Relaxed surfaces of Hg2Ni3O8 (C2/m)

Miller indices refer to the conventional cell with roughly a = 11.1 Å, b = 5.7 Å, c = 4.8 Å, beta = 109.5°. A slab's termination, or an adsorbate's site, needn't be the most stable one. Unless it was free, the lattice is the bulk crystal's, which may come from another functional.

A (201) slab with NH3 added as an adsorbate (3 H, 12 Hg, 1 N, 18 Ni and 48 O atoms, net moment 8 μB), relaxed in r2SCAN+U with the first 21 atoms held:
82
Lattice="8.7502 0 0 3.7139 10.7794 0 0 0 23.3404" pbc="T T F"
O 9.188 4.721 5.152
O 8.946 5.895 5.283
Ni 8.227 0.109 5.941
O 7.601 1.826 5.861
O 10.409 9.968 5.875
Hg 5.635 1.566 6.301
O 3.665 1.783 6.537
O 5.382 7.15 6.453
O 4.826 4.379 7.087
O 6.695 9.717 7.085
Ni 2.294 0.729 7.222
Ni 3.157 3.445 7.245
Ni 4 6.117 7.235
Ni 4.984 8.819 7.204
O 1.574 2.45 7.266
O 3.343 7.91 7.258
Hg 7.113 6.622 7.418
O 4.362 10.592 7.365
O 2.477 5.135 7.538
Hg 8.338 2.875 7.78
Hg 10.362 8.932 7.794
O 6.276 2.467 8.647
O 7.218 4.814 8.611
O 8.259 7.961 8.625
O 8.95 10.405 8.62
Ni 5.445 4.14 8.85
Ni 7.284 9.569 8.849
O 2.663 0.385 9.148
O 3.788 3.399 9.149
O 4.672 5.812 9.114
O 5.62 8.762 9.116
Hg 2.509 5.202 9.906
O 7.354 0.487 9.985
O 9.205 5.889 10.105
Hg 4.41 10.566 10.05
O 8.418 3.075 10.245
O 10.254 8.561 10.174
Ni 6.754 2.165 10.418
Ni 7.703 4.866 10.409
Ni 8.616 7.608 10.408
Ni 9.546 10.322 10.396
O 6.057 3.925 10.602
O 7.905 9.376 10.6
O 7.124 6.583 10.748
O 5.237 1.22 10.833
Hg 3.147 1.984 10.764
Hg 5.035 7.269 10.813
O 3.797 9.052 11.578
O 1.91 3.751 11.731
O 2.911 6.659 11.692
O 1.182 1.285 11.849
Ni 10.887 8.343 11.937
Ni 9.024 2.909 12.027
O 8.036 4.501 12.197
O 9.127 7.701 12.199
O 10.057 10.015 12.178
O 7.308 2.089 12.268
Hg 5.884 3.452 13.006
Hg 8.014 9.728 12.99
Hg 9.263 5.849 13.246
O 5.109 7.381 13.289
O 3.264 1.965 13.41
Ni 4.435 9.082 13.454
O 6.037 10.075 13.477
Ni 2.62 3.706 13.618
Ni 3.597 6.393 13.562
Ni 1.639 1.044 13.667
O 4.3 4.558 13.665
O 11.54 8.152 13.699
O 9.666 2.784 13.809
O 3.899 10.755 14.101
Hg 6.996 0.336 14.343
O 2.208 5.373 14.322
O 5.104 0.229 14.978
Ni 3.967 1.595 15.188
O 7.053 5.284 15.438
N 2.131 1.02 15.509
H 4.485 3.818 15.514
H 1.968 0.085 15.867
H 1.522 1.67 15.998
O 6.199 5.935 15.986
O 4.438 3.049 16.108

A (201) slab with NH3 added as an adsorbate (3 H, 12 Hg, 1 N, 18 Ni and 48 O atoms, net moment 8 μB), relaxed in r2SCAN+U with the first 21 atoms held:
82
Lattice="8.7502 0 0 3.7139 10.7794 0 0 0 23.3404" pbc="T T F"
O 9.188 4.721 5.152
O 8.946 5.895 5.283
Ni 8.227 0.109 5.941
O 7.601 1.826 5.861
O 10.409 9.968 5.875
Hg 5.635 1.566 6.301
O 3.665 1.783 6.537
O 5.382 7.15 6.453
O 4.826 4.379 7.087
O 6.695 9.717 7.085
Ni 2.294 0.729 7.222
Ni 3.157 3.445 7.245
Ni 4 6.117 7.235
Ni 4.984 8.819 7.204
O 1.574 2.45 7.266
O 3.343 7.91 7.258
Hg 7.113 6.622 7.418
O 4.362 10.592 7.365
O 2.477 5.135 7.538
Hg 8.338 2.875 7.78
Hg 10.362 8.932 7.794
O 6.277 2.467 8.647
O 7.219 4.815 8.612
O 8.259 7.961 8.625
O 8.949 10.405 8.62
Ni 5.445 4.14 8.85
Ni 7.284 9.569 8.849
O 2.664 0.386 9.148
O 3.789 3.398 9.148
O 4.671 5.811 9.115
O 5.621 8.762 9.116
Hg 2.509 5.199 9.906
O 7.354 0.487 9.984
Hg 4.41 10.568 10.049
O 9.204 5.889 10.105
O 8.421 3.077 10.246
O 10.252 8.561 10.174
Ni 6.755 2.165 10.417
Ni 7.703 4.867 10.409
Ni 8.614 7.609 10.408
Ni 9.545 10.323 10.397
O 6.057 3.925 10.601
O 7.904 9.377 10.6
O 7.123 6.583 10.748
O 5.238 1.222 10.833
Hg 3.147 1.986 10.764
Hg 5.031 7.271 10.808
O 3.793 9.051 11.574
O 1.916 3.752 11.738
O 2.908 6.659 11.689
O 1.184 1.288 11.848
Ni 10.883 8.344 11.936
Ni 9.027 2.911 12.028
O 8.035 4.5 12.198
O 9.122 7.703 12.2
O 10.054 10.017 12.178
O 7.311 2.088 12.265
Hg 5.884 3.446 13.002
Hg 8.012 9.735 12.992
Hg 9.263 5.85 13.243
O 5.105 7.383 13.284
O 3.261 1.957 13.421
Ni 4.428 9.081 13.449
O 6.03 10.075 13.468
Ni 2.624 3.702 13.628
Ni 3.596 6.392 13.557
Ni 1.632 1.04 13.666
O 4.303 4.557 13.66
O 11.536 8.149 13.697
O 9.667 2.784 13.811
O 3.889 10.755 14.09
Hg 6.989 0.339 14.346
O 2.207 5.373 14.318
O 5.1 0.246 14.99
Ni 3.943 1.595 15.208
N 2.11 0.99 15.513
H 4.509 3.816 15.476
O 7.411 6.765 15.528
O 7.304 7.963 15.615
H 1.973 0.04 15.84
H 1.479 1.606 16.017
O 4.383 3.076 16.098

A (201) slab with NH3 added as an adsorbate (3 H, 12 Hg, 1 N, 18 Ni and 48 O atoms, net moment 8 μB), relaxed in r2SCAN+U with the first 21 atoms held:
82
Lattice="8.7502 0 0 3.7139 10.7794 0 0 0 23.3404" pbc="T T F"
O 9.188 4.721 5.152
O 8.946 5.895 5.283
Ni 8.227 0.109 5.941
O 7.601 1.826 5.861
O 10.409 9.968 5.875
Hg 5.635 1.566 6.301
O 3.665 1.783 6.537
O 5.382 7.15 6.453
O 4.826 4.379 7.087
O 6.695 9.717 7.085
Ni 2.294 0.729 7.222
Ni 3.157 3.445 7.245
Ni 4 6.117 7.235
Ni 4.984 8.819 7.204
O 1.574 2.45 7.266
O 3.343 7.91 7.258
Hg 7.113 6.622 7.418
O 4.362 10.592 7.365
O 2.477 5.135 7.538
Hg 8.338 2.875 7.78
Hg 10.362 8.932 7.794
O 6.277 2.467 8.647
O 7.219 4.815 8.611
O 8.258 7.962 8.625
O 8.95 10.405 8.62
Ni 5.445 4.141 8.85
Ni 7.285 9.569 8.849
O 2.662 0.386 9.148
O 3.787 3.4 9.149
O 4.674 5.814 9.112
O 5.62 8.764 9.116
Hg 2.508 5.205 9.904
O 7.354 0.488 9.986
O 9.204 5.89 10.104
Hg 4.41 10.564 10.052
O 8.419 3.076 10.246
O 10.253 8.562 10.175
Ni 6.754 2.166 10.417
Ni 7.703 4.867 10.409
Ni 8.616 7.61 10.408
Ni 9.545 10.323 10.396
O 6.057 3.926 10.602
O 7.904 9.377 10.599
O 7.125 6.583 10.749
O 5.236 1.221 10.831
Hg 3.145 1.988 10.76
Hg 5.035 7.266 10.813
O 3.796 9.052 11.577
O 1.911 3.752 11.732
O 2.907 6.66 11.692
O 1.183 1.286 11.845
Ni 10.885 8.344 11.938
Ni 9.024 2.91 12.027
O 8.037 4.501 12.198
O 9.125 7.703 12.198
O 10.054 10.018 12.181
O 7.308 2.089 12.267
Hg 5.885 3.453 13.004
Hg 8.018 9.749 12.99
Hg 9.264 5.855 13.246
O 5.107 7.38 13.282
O 3.262 1.964 13.405
Ni 4.435 9.08 13.451
O 6.039 10.074 13.471
Ni 2.62 3.706 13.619
Ni 3.596 6.392 13.559
Ni 1.639 1.041 13.664
O 4.301 4.561 13.66
O 11.539 8.152 13.699
O 9.665 2.781 13.809
O 3.899 10.753 14.096
Hg 7 0.345 14.35
O 2.209 5.372 14.321
O 5.113 0.256 15
Ni 3.964 1.614 15.183
O 7.064 5.283 15.415
N 2.137 1.005 15.504
H 4.461 3.849 15.532
H 1.986 0.063 15.847
H 1.524 1.641 16.005
O 6.314 6.055 15.959
O 4.335 3.087 16.123

A (201) slab (12 Hg, 18 Ni and 48 O atoms, net moment 10 μB), relaxed in r2SCAN+U with the first 21 atoms held:
78
Lattice="8.7502 0 0 3.7139 10.7794 0 0 0 23.3404" pbc="T T F"
O 9.188 4.721 5.152
O 8.946 5.895 5.283
Ni 8.227 0.109 5.941
O 7.601 1.826 5.861
O 10.409 9.968 5.875
Hg 5.635 1.566 6.301
O 3.665 1.783 6.537
O 5.382 7.15 6.453
O 4.826 4.379 7.087
O 6.695 9.717 7.085
Ni 2.294 0.729 7.222
Ni 3.157 3.445 7.245
Ni 4 6.117 7.235
Ni 4.984 8.819 7.204
O 1.574 2.45 7.266
O 3.343 7.91 7.258
Hg 7.113 6.622 7.418
O 4.362 10.592 7.365
O 2.477 5.135 7.538
Hg 8.338 2.875 7.78
Hg 10.362 8.932 7.794
O 6.273 2.469 8.643
O 7.222 4.816 8.615
O 8.261 7.957 8.63
O 8.95 10.402 8.627
Ni 7.289 9.564 8.848
Ni 5.447 4.149 8.851
O 2.661 0.371 9.139
O 4.704 5.836 9.101
O 5.611 8.775 9.122
O 3.777 3.424 9.154
Hg 2.526 5.258 9.897
O 7.345 0.48 9.99
O 9.209 5.881 10.128
Hg 4.407 10.519 10.068
O 8.421 3.101 10.241
O 10.255 8.577 10.192
Ni 6.756 2.164 10.409
Ni 7.699 4.862 10.422
Ni 8.619 7.609 10.416
Ni 9.535 10.327 10.407
O 6.057 3.926 10.6
O 7.895 9.374 10.6
Hg 3.134 2.021 10.712
O 5.23 1.234 10.825
O 7.13 6.584 10.764
Hg 5.05 7.247 10.856
O 3.804 9.049 11.634
O 1.196 1.328 11.663
O 2.873 6.667 11.674
O 1.924 3.786 11.893
Ni 9.018 2.902 12.022
Ni 10.881 8.344 11.958
O 7.323 2.06 12.248
O 8.014 4.477 12.221
O 9.12 7.708 12.203
O 10.027 10.03 12.213
Hg 5.862 3.406 12.989
Hg 8.026 9.783 13.006
Hg 9.239 5.876 13.237
O 5.08 7.282 13.29
O 3.238 1.837 13.354
O 4.181 4.496 13.353
Ni 3.547 6.307 13.527
Ni 4.446 8.985 13.521
Ni 1.606 0.922 13.566
O 6.076 9.993 13.592
Ni 2.568 3.594 13.673
O 11.528 8.085 13.72
O 9.638 2.674 13.793
O 3.933 10.671 14.172
O 2.163 5.287 14.292
Hg 7.057 0.338 14.408
Ni 3.983 1.731 15.014
O 5.206 0.516 15.109
O 3.084 3.121 15.373
O 6.928 5.194 15.371
O 6.146 5.909 15.947
